Trigonal Fr3HF2 from first principles

This crystal was modelled from Fr3HCl2 (P-3m1; itself a constructed crystal) by replacing Cl by F.

How was it computed?
Our DFT code relaxed the cell in HSE06, with our DFT code's soft PAW datasets, plane waves to 480 eV, Gaussian smearing of 0.02 eV. That geometry also served for PBEsol+SOC (VASP). A copy was also relaxed with r2SCAN (our DFT code) and r2SCAN+SOC (our DFT code).

Computing times, on virtual CPUs of a shared AMD EPYC server
Method | k-points | One run
HSE06 (our DFT code) | 7×7×3 | 31 s on 4 CPUs
r2SCAN (our DFT code) | 7×7×3 | 27 s on 1 CPU
PBEsol+SOC (VASP) | 7×7×3 | not given
HLE17 (VASP) | 7×7×3 | not given
r2SCAN+SOC (our DFT code) | 7×7×3 | 52 s on 1 CPU
HSEsol (our DFT code) | 4×4×2 | 48 s on 1 CPU
One run is the wall time to compute the 6-atom cell from scratch, at fixed geometry with those k-points, plus any analysis of its bands, orbitals and charges, which differs between methods. Semilocal runs correct the energies, forces and stresses of HSEsol (our DFT code) for a coarse k-mesh, and a single run's time leaves them out.

Where are the atoms?
Trigonal, P-3m1 (No. 164), with a = 4.457 Å, c = 10.947 Å
H 1b (0, 0, 1/2)
F 2d (2/3, 1/3, 0.1618)
Fr 1a (0, 0, 0), 2d (1/3, 2/3, 0.3232)

What does the calculation predict?
Property | HSE06 | r2SCAN | r2SCAN+SOC | PBEsol+SOC
Band gap (eV) | 3.53 | 2.99 | 2.99 | 2.31
Formation energy (eV/atom) | −1.764 | −1.909 | −1.912 | n/a
Volume per atom (Å³) | 31.39 | 30.73 | 30.58 | n/a
Bulk modulus (GPa) | 16 | 18 | n/a | n/a
Harmonic-mean electron mass (m_e) | n/a | 0.385 | 0.384 | n/a
Harmonic-mean hole mass (m_e) | n/a | 7.40 | n/a | n/a
Shear modulus (GPa) | 8 | 9 | n/a | n/a
Debye temperature from elasticity (K) | 122 | 125 | n/a | n/a

In HSE06 the gap is indirect.

What is known of its stability?
At 0 K, PBEsol in our DFT code finds no imaginary vibration at the zone centre.